Relaxed structures from a DFT study of a C dangling bond (backed by three Si) near the interface of SiO2 on the polar faces of 4H-SiC (model 4)

They can include metastable forms and reference structures, such as a clean host or a free molecule. Learned potentials proposed many of the starting structures, and made any amorphous part.

A periodic cell (C92H7O62Si118, net moment 1 μB), relaxed in HSE06:
279
Lattice="11.0972 0 0 -0.4268 11.089 0 -0.2095 -0.4619 25.8273" pbc="T T T"
C 10.215 9.214 0.564
C 1.646 0.393 0.731
C 9.738 1.126 0.732
C 6.709 1.917 0.702
C 0.761 3.329 0.725
C 8.883 4.122 0.657
C 7.179 9.967 0.673
C 3.768 2.576 0.846
C 5.922 4.714 0.807
C 2.936 5.534 0.786
C -0.041 6.282 0.778
C 8.05 7.032 0.799
C 2.182 8.56 0.786
C 4.179 10.666 0.767
C 5.07 7.748 0.992
Si 6.317 0.15 1.27
Si 8.449 2.374 1.309
Si 4.639 5.997 1.35
Si 1.68 6.792 1.331
Si 9.772 7.522 1.323
Si 0.802 9.746 1.325
Si 8.921 10.46 1.264
Si 3.349 0.844 1.394
Si 0.351 1.609 1.359
Si 2.476 3.817 1.37
Si 10.593 4.571 1.353
Si 7.625 5.307 1.384
Si 6.788 8.25 1.39
Si 5.445 3.058 1.53
Si 3.825 8.989 1.552
C 6.352 0.13 3.206
C 0.365 1.601 3.245
C 8.472 2.353 3.22
C 10.603 4.56 3.245
C 1.663 6.794 3.238
C 9.767 7.527 3.228
C 0.794 9.728 3.227
C 8.913 10.465 3.188
C 3.355 0.851 3.28
C 2.49 3.816 3.266
C 7.626 5.297 3.271
C 4.655 6.017 3.269
C 6.786 8.264 3.282
C 5.479 3.063 3.361
C 3.802 8.998 3.383
Si 9.751 1.107 3.846
Si 1.643 0.365 3.875
Si 6.782 1.836 3.893
Si 3.76 2.578 3.919
Si 0.783 3.327 3.877
Si 8.905 4.064 3.88
Si 5.927 4.801 3.917
Si 2.932 5.545 3.872
Si -0.052 6.293 3.857
Si 8.066 7.027 3.881
Si 5.087 7.747 3.913
Si 2.071 8.503 3.901
Si 10.184 9.242 3.858
Si 7.207 9.992 3.858
Si 4.231 10.736 3.91
C 9.752 1.106 5.745
C -0.057 6.286 5.748
C 10.183 9.246 5.749
C 1.647 0.368 5.761
C 6.782 1.84 5.78
C 3.777 2.581 5.79
C 0.787 3.323 5.759
C 8.907 4.058 5.766
C 5.928 4.803 5.789
C 2.932 5.546 5.757
C 8.057 7.022 5.767
C 5.077 7.756 5.789
C 2.07 8.505 5.777
C 7.203 9.989 5.754
C 4.226 10.73 5.787
Si 8.057 0.613 6.409
Si 5.073 1.356 6.42
Si 2.067 2.097 6.398
Si 10.183 2.826 6.399
Si 7.207 3.566 6.412
Si 4.212 4.311 6.394
Si 1.221 5.05 6.378
Si 9.335 5.785 6.389
Si 6.349 6.527 6.411
Si 3.36 7.269 6.395
Si 0.363 8.011 6.391
Si 8.478 8.753 6.387
Si 5.502 9.489 6.409
Si 2.509 10.232 6.397
Si 10.607 10.97 6.386
C -0.059 -0.113 8.278
C 8.055 0.613 8.304
C 5.075 1.35 8.31
C 2.073 2.106 8.281
C 10.184 2.823 8.302
C 7.209 3.566 8.308
C 4.218 4.305 8.271
C 1.223 5.048 8.261
C 9.33 5.782 8.278
C 6.337 6.525 8.293
C 3.359 7.267 8.279
C 0.363 8.012 8.282
C 8.474 8.751 8.279
C 5.501 9.49 8.307
C 2.511 10.233 8.285
Si 1.656 0.384 8.892
Si 9.754 1.099 8.94
Si 6.78 1.845 8.943
Si 3.787 2.585 8.896
Si 0.793 3.337 8.915
Si 8.918 4.062 8.934
Si 5.917 4.794 8.91
Si 2.935 5.53 8.879
Si -0.057 6.273 8.884
Si 8.043 7.018 8.89
Si 5.061 7.765 8.919
Si 2.082 8.502 8.892
Si 10.179 9.255 8.894
Si 7.209 9.982 8.937
Si 4.215 10.713 8.939
C 2.939 5.514 10.743
C 1.663 0.396 10.759
C 9.747 1.094 10.845
C 6.781 1.846 10.838
C 3.792 2.578 10.764
C 0.792 3.344 10.81
C 8.923 4.066 10.837
C 5.91 4.787 10.792
C -0.051 6.271 10.755
C 8.037 7.016 10.757
C 5.057 7.766 10.812
C 2.082 8.498 10.768
C 10.184 9.261 10.77
C 7.21 9.983 10.838
C 4.213 10.706 10.844
Si 1.667 6.751 11.347
Si 9.762 7.515 11.32
Si 3.367 0.883 11.43
Si 0.368 1.609 11.407
Si 5.47 3.061 11.441
Si 2.524 3.789 11.41
Si 7.613 5.29 11.41
Si 4.625 6.028 11.39
Si 6.776 8.254 11.427
Si 0.811 9.758 11.352
Si 6.353 0.122 11.479
Si 8.485 2.348 11.489
Si 10.628 4.586 11.493
Si 3.76 8.977 11.48
Si 8.914 10.448 11.517
C 9.755 7.512 13.135
C 1.704 6.695 13.186
C 0.853 9.808 13.192
C 3.406 1.04 13.346
C 0.352 1.614 13.262
C 2.643 3.663 13.31
C 7.573 5.276 13.291
C 4.604 6.03 13.258
C 6.782 8.245 13.316
C 6.351 0.124 13.377
C 8.467 2.361 13.409
C 5.309 3.011 13.357
C 10.658 4.613 13.493
C 3.736 8.976 13.45
C 8.923 10.414 13.541
C 3.781 2.577 13.77
Si 8.104 7.016 13.812
Si 1.672 0.426 13.86
Si 5.818 4.775 13.883
Si 2.938 5.459 13.866
Si 0.008 6.483 13.921
Si 5.09 7.708 13.921
Si 1.904 8.427 13.914
Si 10.356 9.106 13.927
Si 9.783 1.109 13.994
Si 6.733 1.863 14.004
Si 0.866 3.286 13.954
Si 8.871 4.117 14.013
Si 4.189 10.758 13.964
Si 7.136 9.938 14.059
H 3.763 2.592 14.861
C 0.388 8.016 15.133
O 8.441 6.979 15.421
O 1.498 0.449 15.507
O 5.654 4.897 15.51
O 2.812 5.429 15.497
O 5.364 7.498 15.534
O 10.058 1.211 15.624
O 6.922 1.92 15.634
O 0.885 3.018 15.596
O 8.613 4.356 15.635
O 4.24 10.668 15.606
O 6.749 9.857 15.683
Si 0.469 1.539 16.163
H 0.392 8.073 16.214
Si 8.457 5.749 16.478
Si 5.605 6.201 16.49
Si 5.434 10.206 16.606
Si 2.894 5.488 17.105
Si 6.713 1.839 17.23
O 7.04 6.023 17.275
O 9.778 5.746 17.396
O 1.44 6.088 17.523
O 4.3 6.259 17.454
O 6.237 0.349 17.565
O 5.511 2.854 17.57
O 0.562 1.457 17.751
O 4.846 9.196 17.753
O 3.194 4.106 17.891
O 7.996 2.012 18.216
Si -0.026 6.21 18.225
Si 4.464 3.428 18.648
O -0.346 7.767 18.554
O 10.499 10.381 19.123
Si 0.234 0.873 19.215
Si 4.569 9.614 19.308
O 3.932 -0.267 19.476
O 3.747 2.284 19.485
O 0.038 5.251 19.547
Si -0.023 8.952 19.603
O 5.394 4.306 19.666
O 10.102 1.759 19.802
Si 8.483 1.951 19.776
O 1.576 9.005 19.751
O 5.951 9.973 20.005
O 1.581 0.942 20.112
Si 3.199 0.973 20.197
O 2.239 6.467 20.232
O 4.015 8.357 20.174
O 7.911 3.359 20.384
Si 2.518 8.019 20.616
O 7.934 0.745 20.728
Si 6.437 3.887 20.848
Si 1.07 5.461 20.757
O 8.245 9.271 20.95
O 10.564 8.489 21.069
Si 7.048 10.328 21.092
O 1.783 4.159 21.406
O 5.793 2.61 21.593
O 8.581 6.749 21.738
O 3.637 1.096 21.764
Si 9.155 8.26 21.801
O 6.555 5.141 21.858
O 0.38 6.188 22.029
O 2.141 8.209 22.194
Si 4.564 2.176 22.521
O 6.528 10.046 22.606
Si 7.493 6.098 22.75
O 3.773 3.523 22.942
Si 2.426 4.373 22.898
Si 1.382 7.026 23.018
O 2.594 5.95 23.294
O 6.648 7.366 23.386
O 9.205 8.569 23.404
Si 6.245 8.925 23.751
O 5.196 1.566 23.891
O 8.232 5.16 23.89
O 4.647 9.003 23.997
O 1.01 1.43 24.135
O 7.655 2.539 24.07
O 10.119 3.24 24.112
O 1.466 3.922 24.089
O -0.018 10.07 24.097
O 2.974 -0.374 24.175
O 0.344 7.48 24.176
Si 10.382 8.685 24.521
Si 8.651 3.724 24.59
Si 1.483 0.001 24.704
Si 0.474 2.841 24.706
Si 6.269 2.278 24.874
Si 3.473 9.599 24.912
O 7.044 9.46 25.061
O 5.751 3.835 25.239
O 2.47 8.306 25.25
H 9.538 0.677 25.461
H 2.742 5.083 25.524
H -0.245 5.811 25.511
H 7.805 6.564 25.537
H 3.627 2.122 25.581

A periodic cell (C92H7O62Si118, charge -1), relaxed in HSE06:
279
Lattice="11.0972 0 0 -0.4268 11.089 0 -0.2095 -0.4619 25.8273" pbc="T T T"
C 10.217 9.214 0.571
C 1.645 0.392 0.74
C 9.739 1.125 0.74
C 6.708 1.92 0.709
C 0.763 3.332 0.732
C 8.882 4.124 0.665
C 7.173 9.963 0.686
C 5.918 4.725 0.817
C 2.946 5.54 0.795
C -0.043 6.285 0.786
C 8.043 7.038 0.814
C 2.185 8.566 0.781
C 4.18 10.663 0.768
C 3.768 2.575 0.852
C 5.073 7.761 0.854
Si 6.313 0.143 1.269
Si 8.447 2.374 1.313
Si 4.661 6.078 1.325
Si 1.688 6.796 1.321
Si 9.761 7.522 1.327
Si 0.811 9.742 1.335
Si 8.911 10.455 1.265
Si 3.356 0.836 1.393
Si 0.352 1.608 1.363
Si 2.486 3.829 1.371
Si 10.593 4.574 1.356
Si 7.619 5.316 1.388
Si 6.715 8.23 1.373
Si 5.443 3.072 1.531
Si 3.885 8.93 1.514
C 6.352 0.129 3.21
C 8.472 2.353 3.226
C 1.667 6.795 3.237
C 9.77 7.527 3.235
C 0.793 9.729 3.236
C 8.914 10.466 3.193
C 3.355 0.851 3.283
C 0.364 1.603 3.251
C 2.49 3.815 3.27
C 10.604 4.561 3.251
C 7.626 5.298 3.279
C 4.656 6.005 3.271
C 6.798 8.266 3.286
C 5.48 3.061 3.365
C 3.797 8.998 3.368
Si 9.75 1.106 3.844
Si 1.644 0.365 3.873
Si 6.78 1.832 3.889
Si 3.761 2.577 3.915
Si 0.786 3.329 3.874
Si 8.902 4.067 3.879
Si 5.92 4.806 3.913
Si 2.945 5.547 3.865
Si -0.047 6.297 3.852
Si 8.062 7.035 3.878
Si 5.089 7.744 3.88
Si 2.082 8.505 3.89
Si 10.184 9.243 3.856
Si 7.206 9.982 3.853
Si 4.227 10.723 3.897
C 9.753 1.105 5.75
C 1.648 0.368 5.765
C 6.783 1.84 5.783
C 3.778 2.58 5.793
C 0.788 3.323 5.763
C 8.909 4.057 5.771
C 5.93 4.801 5.794
C 2.932 5.545 5.76
C -0.056 6.285 5.751
C 8.06 7.02 5.773
C 5.077 7.756 5.782
C 2.071 8.504 5.777
C 10.184 9.245 5.753
C 7.204 9.99 5.759
C 4.227 10.728 5.786
Si 8.057 0.611 6.405
Si 5.074 1.353 6.413
Si 2.069 2.097 6.395
Si 10.184 2.826 6.396
Si 7.207 3.566 6.41
Si 4.214 4.312 6.389
Si 1.224 5.051 6.375
Si 9.336 5.785 6.386
Si 6.348 6.528 6.403
Si 3.365 7.269 6.386
Si 0.365 8.011 6.386
Si 8.476 8.752 6.384
Si 5.502 9.486 6.399
Si 2.512 10.23 6.391
Si 10.608 10.969 6.383
C -0.058 -0.113 8.281
C 8.056 0.613 8.307
C 5.076 1.349 8.311
C 2.074 2.106 8.283
C 10.186 2.823 8.305
C 7.211 3.565 8.311
C 4.218 4.304 8.273
C 1.224 5.047 8.264
C 9.332 5.782 8.282
C 6.338 6.525 8.294
C 3.361 7.266 8.28
C 0.364 8.011 8.284
C 8.475 8.751 8.282
C 5.501 9.489 8.307
C 2.512 10.232 8.286
Si 1.657 0.383 8.888
Si 9.755 1.098 8.937
Si 6.781 1.844 8.939
Si 3.789 2.584 8.892
Si 0.794 3.336 8.912
Si 8.919 4.061 8.931
Si 5.918 4.794 8.905
Si 2.936 5.53 8.874
Si -0.055 6.272 8.881
Si 8.043 7.017 8.886
Si 5.062 7.764 8.914
Si 2.084 8.501 8.887
Si 10.18 9.254 8.891
Si 7.209 9.981 8.933
Si 4.217 10.712 8.934
C 2.94 5.514 10.744
C 1.664 0.395 10.761
C 9.749 1.093 10.847
C 6.782 1.845 10.84
C 3.793 2.577 10.765
C 0.793 3.343 10.812
C 8.925 4.066 10.84
C 5.912 4.786 10.793
C -0.05 6.271 10.756
C 8.038 7.015 10.758
C 5.058 7.766 10.813
C 2.083 8.497 10.768
C 10.186 9.26 10.772
C 7.21 9.983 10.84
C 4.215 10.706 10.845
Si 1.669 6.75 11.345
Si 9.763 7.514 11.319
Si 3.369 0.882 11.428
Si 0.369 1.609 11.406
Si 5.471 3.06 11.439
Si 2.526 3.788 11.408
Si 7.614 5.29 11.409
Si 4.627 6.028 11.388
Si 6.777 8.254 11.425
Si 0.812 9.758 11.35
Si 6.354 0.121 11.478
Si 8.486 2.347 11.487
Si 10.629 4.585 11.49
Si 3.762 8.977 11.476
Si 8.915 10.447 11.515
C 9.756 7.512 13.135
C 1.706 6.694 13.187
C 0.854 9.807 13.192
C 3.408 1.039 13.347
C 0.354 1.613 13.264
C 2.644 3.662 13.311
C 7.575 5.276 13.292
C 4.606 6.03 13.259
C 6.783 8.245 13.317
C 6.352 0.123 13.379
C 8.468 2.36 13.411
C 5.31 3.011 13.358
C 10.659 4.612 13.496
C 3.736 8.976 13.451
C 8.924 10.412 13.544
C 3.782 2.576 13.772
Si 8.106 7.016 13.811
Si 1.674 0.425 13.859
Si 5.82 4.775 13.882
Si 2.939 5.458 13.865
Si 0.009 6.482 13.921
Si 5.091 7.708 13.919
Si 1.906 8.426 13.913
Si 10.357 9.106 13.927
Si 9.784 1.108 13.994
Si 6.734 1.862 14.004
Si 0.867 3.285 13.954
Si 8.873 4.117 14.012
Si 4.19 10.756 13.964
Si 7.136 9.937 14.061
H 3.764 2.591 14.863
C 0.389 8.016 15.133
O 8.443 6.98 15.422
O 1.5 0.448 15.507
O 5.657 4.897 15.511
O 2.816 5.429 15.497
O 5.366 7.498 15.535
O 10.059 1.21 15.625
O 6.924 1.919 15.635
O 0.887 3.016 15.598
O 8.616 4.356 15.637
O 4.238 10.664 15.607
O 6.747 9.856 15.687
Si 0.471 1.537 16.164
H 0.394 8.07 16.214
Si 8.461 5.749 16.479
Si 5.608 6.202 16.489
Si 5.431 10.204 16.61
Si 2.896 5.49 17.106
Si 6.714 1.839 17.232
O 7.043 6.023 17.275
O 9.781 5.748 17.396
O 1.442 6.091 17.52
O 4.303 6.261 17.453
O 6.231 0.351 17.565
O 5.514 2.857 17.569
O 0.563 1.452 17.752
O 4.846 9.197 17.76
O 3.199 4.109 17.891
O 7.998 2.005 18.216
Si -0.022 6.208 18.23
Si 4.468 3.428 18.65
O -0.346 7.763 18.563
O 10.502 10.378 19.125
Si 0.236 0.869 19.219
Si 4.567 9.614 19.32
O 3.929 -0.267 19.481
O 3.746 2.279 19.473
O 0.05 5.24 19.543
Si -0.026 8.948 19.617
O 5.398 4.305 19.666
O 10.102 1.755 19.8
Si 8.481 1.944 19.781
O 1.573 9.002 19.757
O 5.949 9.977 20.012
O 1.583 0.943 20.113
Si 3.202 0.975 20.203
O 2.242 6.464 20.226
O 4.01 8.356 20.179
O 7.913 3.357 20.378
Si 2.514 8.015 20.626
O 7.935 0.739 20.729
Si 1.077 5.456 20.759
Si 6.441 3.887 20.852
O 8.245 9.269 20.942
O 10.558 8.491 21.079
Si 7.046 10.322 21.109
O 1.792 4.155 21.405
O 5.798 2.602 21.582
O 8.579 6.753 21.749
O 3.641 1.106 21.764
Si 9.146 8.265 21.817
O 6.56 5.141 21.854
O 0.379 6.184 22.019
O 2.126 8.203 22.198
Si 4.574 2.18 22.527
O 6.539 10.039 22.617
Si 7.484 6.104 22.763
O 3.791 3.537 22.926
Si 2.432 4.369 22.902
Si 1.368 7.021 23.03
O 2.581 5.946 23.295
O 6.631 7.371 23.37
O 9.196 8.587 23.412
Si 6.21 8.92 23.769
O 5.208 1.575 23.891
O 8.227 5.163 23.892
O 4.607 9.048 23.927
O 0.975 1.415 24.144
O 7.662 2.542 24.074
O 10.123 3.262 24.117
O 1.482 3.893 24.085
O -0.001 10.051 24.095
O 2.981 -0.343 24.185
O 0.304 7.452 24.165
Si 10.377 8.682 24.533
Si 8.65 3.732 24.603
Si 1.484 -0.006 24.715
Si 0.47 2.836 24.717
Si 6.276 2.285 24.887
Si 3.467 9.597 24.916
O 7.011 9.464 25.069
O 5.762 3.839 25.243
O 2.386 8.362 25.225
H 9.538 0.678 25.469
H 2.759 5.096 25.533
H -0.256 5.81 25.519
H 3.629 2.122 25.587
H 7.788 6.568 25.552

A periodic cell (C92H7O62Si118, charge +1), relaxed in HSE06:
279
Lattice="11.0972 0 0 -0.4268 11.089 0 -0.2095 -0.4619 25.8273" pbc="T T T"
C 8.885 4.114 0.647
C 10.215 9.208 0.557
C 1.648 0.387 0.726
C 9.736 1.119 0.724
C 6.709 1.909 0.694
C 0.759 3.322 0.716
C 7.176 9.964 0.66
C 3.769 2.569 0.837
C 5.931 4.7 0.788
C 2.921 5.527 0.775
C -0.042 6.276 0.77
C 8.052 7.023 0.789
C 2.187 8.544 0.799
C 4.181 10.655 0.776
C 5.073 7.715 1.178
Si 6.317 0.15 1.272
Si 8.451 2.368 1.304
Si 10.593 4.563 1.346
Si 4.622 5.93 1.33
Si 1.669 6.785 1.339
Si 9.779 7.519 1.317
Si 0.797 9.743 1.318
Si 8.929 10.457 1.264
Si 3.343 0.843 1.396
Si 0.35 1.603 1.354
Si 2.468 3.802 1.364
Si 7.634 5.295 1.373
Si 6.835 8.254 1.403
Si 5.447 3.042 1.522
Si 3.787 9.018 1.597
C 6.35 0.136 3.204
C 0.365 1.602 3.239
C 8.471 2.353 3.214
C 10.603 4.561 3.238
C 1.655 6.797 3.238
C 9.763 7.528 3.221
C 0.793 9.728 3.221
C 8.912 10.465 3.185
C 3.354 0.857 3.279
C 2.49 3.821 3.258
C 7.629 5.297 3.259
C 4.655 6.047 3.262
C 6.773 8.269 3.295
C 5.477 3.07 3.352
C 3.8 9.007 3.417
Si 9.752 1.11 3.848
Si 1.64 0.367 3.879
Si 6.784 1.843 3.895
Si 3.758 2.584 3.921
Si 0.781 3.327 3.877
Si 8.909 4.061 3.878
Si 5.942 4.8 3.909
Si 2.912 5.549 3.869
Si -0.06 6.291 3.86
Si 8.073 7.018 3.883
Si 5.082 7.764 3.946
Si 2.054 8.505 3.914
Si 10.182 9.244 3.86
Si 7.209 10.012 3.863
Si 4.231 10.756 3.926
C 9.751 1.109 5.742
C 2.936 5.552 5.749
C -0.06 6.289 5.745
C 10.182 9.249 5.745
C 1.645 0.371 5.759
C 6.78 1.845 5.776
C 3.776 2.586 5.787
C 0.786 3.327 5.754
C 8.905 4.062 5.76
C 5.923 4.812 5.778
C 8.054 7.027 5.762
C 5.076 7.762 5.801
C 2.067 8.509 5.781
C 7.2 9.992 5.752
C 4.224 10.736 5.793
Si 11.033 -0.115 6.39
Si 8.057 0.62 6.412
Si 5.072 1.364 6.427
Si 2.065 2.101 6.401
Si 10.182 2.829 6.402
Si 7.207 3.57 6.412
Si 4.211 4.314 6.395
Si 1.218 5.052 6.378
Si 9.335 5.786 6.391
Si 6.349 6.53 6.419
Si 3.356 7.274 6.404
Si 0.358 8.014 6.398
Si 8.478 8.757 6.391
Si 5.501 9.498 6.421
Si 2.506 10.239 6.406
C -0.061 -0.109 8.276
C 8.053 0.617 8.302
C 5.074 1.355 8.31
C 2.071 2.11 8.279
C 10.183 2.828 8.299
C 7.206 3.571 8.303
C 4.217 4.309 8.267
C 1.223 5.052 8.257
C 9.328 5.787 8.275
C 6.337 6.528 8.293
C 3.357 7.27 8.281
C 0.361 8.016 8.282
C 8.472 8.755 8.277
C 5.499 9.495 8.31
C 2.51 10.237 8.287
Si 1.654 0.388 8.897
Si 9.753 1.103 8.944
Si 6.779 1.849 8.946
Si 3.785 2.589 8.9
Si 0.791 3.34 8.918
Si 8.916 4.066 8.937
Si 5.915 4.798 8.915
Si 2.934 5.533 8.883
Si -0.057 6.276 8.887
Si 8.043 7.022 8.895
Si 5.06 7.768 8.925
Si 2.08 8.507 8.899
Si 10.178 9.26 8.899
Si 7.208 9.986 8.944
Si 4.213 10.718 8.946
C 2.937 5.517 10.743
C 1.661 0.4 10.76
C 9.746 1.097 10.844
C 6.78 1.85 10.837
C 3.791 2.582 10.764
C 0.79 3.348 10.809
C 8.922 4.07 10.835
C 5.909 4.79 10.791
C -0.052 6.274 10.753
C 8.036 7.019 10.757
C 5.055 7.77 10.812
C 2.081 8.501 10.768
C 10.183 9.264 10.77
C 7.209 9.987 10.839
C 4.212 10.71 10.845
Si 1.666 6.754 11.35
Si 9.761 7.519 11.323
Si 3.366 0.886 11.434
Si 0.366 1.613 11.41
Si 5.469 3.064 11.445
Si 2.523 3.792 11.413
Si 7.611 5.293 11.414
Si 4.624 6.031 11.394
Si 6.775 8.258 11.43
Si 0.809 9.762 11.356
Si 6.352 0.126 11.483
Si 8.484 2.351 11.492
Si 10.626 4.589 11.496
Si 3.759 8.981 11.485
Si 8.914 10.452 11.522
C 9.754 7.515 13.135
C 1.703 6.698 13.186
C 0.852 9.811 13.193
C 3.406 1.043 13.347
C 0.351 1.618 13.262
C 2.642 3.665 13.31
C 7.572 5.279 13.291
C 4.603 6.033 13.259
C 6.781 8.248 13.316
C 6.351 0.127 13.377
C 8.466 2.364 13.409
C 5.308 3.014 13.357
C 10.656 4.616 13.492
C 3.734 8.979 13.451
C 8.923 10.417 13.54
C 3.78 2.58 13.771
Si 8.103 7.018 13.815
Si 1.671 0.43 13.863
Si 5.817 4.778 13.887
Si 2.936 5.461 13.869
Si 0.007 6.486 13.924
Si 5.089 7.711 13.924
Si 1.903 8.43 13.916
Si 10.355 9.109 13.93
Si 9.783 1.113 13.997
Si 6.732 1.866 14.008
Si 0.865 3.289 13.957
Si 8.87 4.12 14.015
Si 4.189 10.761 13.967
Si 7.136 9.941 14.059
H 3.761 2.595 14.862
C 0.386 8.018 15.134
O 8.44 6.981 15.422
O 1.497 0.453 15.507
O 5.651 4.899 15.512
O 2.808 5.43 15.498
O 5.362 7.5 15.536
O 10.057 1.214 15.625
O 6.922 1.922 15.636
O 0.884 3.022 15.597
O 8.611 4.359 15.636
O 4.243 10.67 15.607
O 6.753 9.857 15.681
Si 0.469 1.542 16.165
H 0.388 8.075 16.215
Si 8.452 5.751 16.481
Si 5.602 6.203 16.494
Si 5.439 10.205 16.605
Si 2.891 5.485 17.106
Si 6.714 1.838 17.233
O 7.037 6.025 17.277
O 9.772 5.748 17.399
O 1.437 6.081 17.528
O 4.296 6.259 17.456
O 6.245 0.345 17.567
O 5.508 2.846 17.575
O 0.564 1.46 17.753
O 4.854 9.193 17.751
O 3.193 4.102 17.892
O 7.996 2.015 18.221
Si -0.03 6.212 18.223
O -0.34 7.774 18.544
Si 4.462 3.426 18.649
O 10.493 10.385 19.127
Si 0.234 0.876 19.215
Si 4.568 9.617 19.301
O 3.93 -0.265 19.462
O 3.746 2.29 19.501
O 0.025 5.264 19.556
Si -0.022 8.956 19.594
O 5.395 4.303 19.669
O 10.106 1.766 19.805
Si 8.487 1.952 19.777
O 1.575 9.013 19.756
O 5.943 9.984 20.011
O 1.579 0.941 20.114
Si 3.196 0.968 20.19
O 2.233 6.472 20.24
O 4.017 8.361 20.173
O 7.912 3.355 20.394
Si 2.521 8.025 20.612
O 7.948 0.742 20.733
Si 6.435 3.88 20.846
Si 1.061 5.468 20.758
O 8.235 9.255 20.953
O 10.566 8.482 21.06
Si 7.051 10.329 21.085
O 1.777 4.163 21.406
O 5.792 2.604 21.599
O 8.585 6.733 21.729
O 3.635 1.076 21.762
Si 9.158 8.244 21.786
O 6.55 5.13 21.868
O 0.382 6.189 22.044
O 2.154 8.213 22.198
Si 4.556 2.164 22.511
O 6.529 10.045 22.608
Si 7.501 6.083 22.742
O 3.762 3.506 22.947
Si 2.426 4.372 22.89
Si 1.397 7.027 23.014
O 2.606 5.948 23.297
O 6.668 7.355 23.399
O 9.215 8.543 23.396
Si 6.275 8.918 23.74
O 5.186 1.551 23.888
O 8.24 5.15 23.892
O 4.684 8.968 24.047
O 1.05 1.434 24.13
O 7.655 2.526 24.065
O 10.121 3.215 24.105
O 1.461 3.936 24.09
O -0.039 10.085 24.1
O 2.972 -0.422 24.179
O 0.384 7.504 24.191
Si 10.388 8.683 24.507
Si 8.656 3.711 24.575
Si 1.486 -0.006 24.696
Si 0.483 2.837 24.692
Si 6.266 2.262 24.857
Si 3.487 9.577 24.918
O 7.077 9.454 25.06
O 5.746 3.822 25.229
O 2.543 8.246 25.285
H 9.538 0.669 25.453
H 2.716 5.078 25.512
H -0.237 5.81 25.503
H 7.808 6.567 25.526
H 3.624 2.113 25.572
